Relaxed structures: P4/nmm NdSF(001) on Pnma AlO2H(100)

3 cells of NdSF(001) on 4 of AlO2H(100), with [110] along [010]; the film is strained by +4.5% and +1.9% in the plane and −3.5% along its normal. The learned potential PET-MAD placed the film on the substrate, for up to three pairs of terminations. DFT then relaxed up to 6 Å on each side of the interface, with the rest of the substrate held and the rest of the film rigid, and the same atoms of each slab alone.

The interface (32 Al, 18 F, 32 H, 18 Nd, 64 O and 18 S atoms), relaxed in r2SCAN+rVV10:
182
Lattice="-5.6681 0 0 -2.834 -8.719 0 0 0 53.76" pbc="T T F"
O -7.793 -8.157 7.386
O -4.958 -8.157 7.386
H -7.792 -7.19 7.353
H -4.958 -7.19 7.353
O -4.958 -3.798 7.386
O -2.124 -3.798 7.386
H -4.958 -2.831 7.353
H -2.124 -2.831 7.353
Al -6.376 -4.547 8.392
Al -3.542 -4.547 8.392
Al -3.542 -0.187 8.392
Al -0.708 -0.187 8.392
O -4.959 -5.68 8.801
O -2.125 -5.68 8.801
O -4.959 -1.32 8.801
O -2.125 -1.32 8.801
O -6.376 -7.822 9.833
O -3.542 -7.822 9.833
O -6.376 -3.462 9.833
O -3.542 -3.462 9.833
Al -7.793 -6.742 10.303
Al -4.959 -6.742 10.303
Al -4.959 -2.383 10.303
Al -2.125 -2.383 10.303
H -6.378 -4.732 10.837
H -3.544 -4.732 10.837
H -3.544 -0.372 10.837
H -0.71 -0.372 10.837
O -6.376 -5.677 11.157
O -3.542 -5.677 11.157
O -3.542 -1.318 11.157
O -0.708 -1.318 11.157
O -7.794 -7.406 12.176
O -4.96 -7.406 12.176
O -4.96 -3.047 12.176
O -2.125 -3.047 12.176
H -7.794 -8.351 12.518
H -4.96 -8.351 12.518
H -4.96 -3.992 12.518
H -2.126 -3.992 12.518
Al -6.377 -6.335 13.013
Al -3.542 -6.335 13.013
Al -3.542 -1.976 13.013
Al -0.709 -1.976 13.013
O -4.96 -5.262 13.526
O -2.125 -5.262 13.526
O -4.96 -0.902 13.526
O -2.125 -0.902 13.526
O -6.377 -7.441 14.504
O -3.542 -7.441 14.504
O -6.377 -3.082 14.504
O -3.542 -3.082 14.504
Al -7.794 -8.515 15.018
Al -4.96 -8.515 15.018
Al -4.96 -4.155 15.018
Al -2.126 -4.155 15.018
H -6.377 -6.172 15.513
H -3.542 -6.172 15.513
H -3.542 -1.812 15.513
H -0.709 -1.812 15.513
O -6.377 -5.227 15.854
O -3.542 -5.227 15.854
O -3.542 -0.867 15.854
O -0.709 -0.867 15.854
O -7.794 -7.852 16.865
O -4.96 -7.852 16.865
O -4.96 -3.492 16.865
O -2.126 -3.492 16.865
H -7.794 -6.907 17.206
H -4.96 -6.907 17.206
H -4.96 -2.547 17.206
H -2.126 -2.547 17.206
Al -6.377 -4.564 17.701
Al -3.542 -4.564 17.701
Al -3.542 -0.204 17.701
Al -0.709 -0.204 17.701
O -4.96 -5.637 18.215
O -2.125 -5.637 18.215
O -4.96 -1.278 18.215
O -2.126 -1.278 18.215
O -6.377 -7.817 19.192
O -3.542 -7.817 19.192
O -6.377 -3.457 19.192
O -3.542 -3.457 19.192
Al -7.794 -6.743 19.706
Al -4.96 -6.743 19.706
Al -4.96 -2.384 19.706
Al -2.126 -2.384 19.706
H -6.377 -4.727 20.201
H -3.542 -4.727 20.201
H -3.542 -0.367 20.201
H -0.709 -0.367 20.201
O -6.377 -5.672 20.543
O -3.542 -5.672 20.543
O -3.542 -1.313 20.543
O -0.709 -1.313 20.543
O -4.964 -3.047 21.549
O -2.118 -3.047 21.549
O -7.782 -7.403 21.564
O -4.967 -7.406 21.565
H -4.945 -8.352 21.878
H -7.802 -8.349 21.878
H -4.953 -3.991 21.86
H -2.129 -3.991 21.86
Al -6.374 -6.352 22.426
Al -3.54 -6.353 22.436
Al -3.541 -1.968 22.38
Al -0.707 -1.989 22.422
O -4.96 -5.28 22.918
O -2.12 -5.278 22.915
O -4.968 -0.911 22.899
O -2.114 -0.911 22.898
O -3.539 -3.052 23.833
O -3.542 -7.475 23.864
O -6.373 -3.067 23.919
O -6.372 -7.411 23.971
Al -4.965 -4.162 24.337
Al -2.113 -4.163 24.336
Al -4.958 -8.55 24.359
Al -7.789 -8.547 24.357
H -3.542 -1.7 24.909
H -6.374 -5.97 25.148
O -3.542 -0.765 25.219
O -6.373 -5.016 25.376
O -3.539 -4.735 25.363
O -0.703 -0.375 25.542
H -0.703 -1.263 25.939
H -3.537 -5.356 26.112
S -6.366 -2.57 27.868
S -6.366 -8.281 27.993
S -3.532 -5.536 28.137
Nd -3.532 -8.38 28.758
Nd -6.366 -5.478 28.788
Nd -3.532 -2.526 28.825
F -4.961 -3.97 30.308
F -2.101 -3.97 30.309
F -4.954 -1.114 30.294
F -2.109 -1.114 30.294
F -7.775 -6.924 30.365
F -4.955 -6.924 30.366
Nd -6.365 -8.355 31.831
Nd -3.531 -5.465 31.816
Nd -6.365 -2.55 31.849
S -3.531 -8.362 32.628
S -6.365 -5.456 32.628
S -3.531 -2.55 32.628
S -6.364 -8.363 34.684
S -3.53 -5.457 34.684
S -6.364 -2.55 34.684
Nd -3.531 -8.362 35.471
Nd -6.366 -5.456 35.471
Nd -3.532 -2.55 35.471
F -7.782 -6.91 36.985
F -4.949 -6.909 36.983
F -4.948 -4.003 36.985
F -2.115 -4.003 36.983
F -4.949 -1.097 36.983
F -2.114 -1.097 36.985
Nd -6.365 -8.361 38.496
Nd -3.531 -5.455 38.496
Nd -6.365 -2.548 38.496
S -3.531 -8.362 39.284
S -6.365 -5.456 39.284
S -3.531 -2.55 39.284
S -6.364 -8.363 41.34
S -3.53 -5.457 41.34
S -6.364 -2.55 41.34
Nd -3.532 -8.365 42.169
Nd -6.366 -5.458 42.169
Nd -3.532 -2.552 42.169
F -7.774 -6.908 43.76
F -4.944 -6.913 43.761
F -4.94 -4.002 43.76
F -2.11 -4.006 43.761
F -4.944 -1.1 43.761
F -2.106 -1.096 43.76
Nd -6.357 -8.361 45.37
Nd -3.523 -5.454 45.37
Nd -6.357 -2.548 45.37
S -3.523 -8.356 46.258
S -6.357 -5.45 46.258
S -3.523 -2.543 46.258

The strained slab of P4/nmm NdSF(001) alone (18 F, 18 Nd and 18 S atoms), relaxed in r2SCAN+rVV10:
54
Lattice="-5.6681 0 0 -2.834 -8.719 0 0 0 32" pbc="T T F"
S -6.363 -8.364 6.933
S -3.529 -5.458 6.933
S -6.363 -2.552 6.933
Nd -3.529 -8.365 7.814
Nd -6.363 -5.459 7.814
Nd -3.529 -2.552 7.814
F -7.78 -6.912 9.334
F -4.946 -6.912 9.335
F -4.946 -4.006 9.334
F -2.112 -4.006 9.335
F -4.946 -1.1 9.335
F -2.112 -1.099 9.334
Nd -6.363 -8.366 10.845
Nd -3.529 -5.459 10.845
Nd -6.363 -2.553 10.845
S -3.529 -8.366 11.644
S -6.363 -5.459 11.644
S -3.529 -2.553 11.644
S -6.363 -8.366 13.7
S -3.529 -5.46 13.7
S -6.363 -2.554 13.7
Nd -3.53 -8.366 14.487
Nd -6.364 -5.459 14.487
Nd -3.53 -2.553 14.487
F -7.781 -6.913 16.001
F -4.947 -6.913 15.999
F -4.947 -4.007 16.001
F -2.113 -4.006 15.999
F -4.947 -1.1 15.999
F -2.113 -1.1 16.001
Nd -6.363 -8.364 17.512
Nd -3.529 -5.458 17.512
Nd -6.363 -2.551 17.512
S -3.529 -8.366 18.3
S -6.363 -5.459 18.3
S -3.529 -2.553 18.3
S -6.363 -8.366 20.356
S -3.529 -5.46 20.356
S -6.363 -2.554 20.356
Nd -3.531 -8.368 21.185
Nd -6.365 -5.462 21.185
Nd -3.531 -2.555 21.185
F -7.772 -6.912 22.776
F -4.943 -6.916 22.777
F -4.938 -4.005 22.776
F -2.109 -4.01 22.777
F -4.943 -1.103 22.777
F -2.104 -1.099 22.776
Nd -6.356 -8.364 24.386
Nd -3.522 -5.458 24.386
Nd -6.356 -2.551 24.386
S -3.522 -8.359 25.274
S -6.356 -5.453 25.274
S -3.522 -2.547 25.274
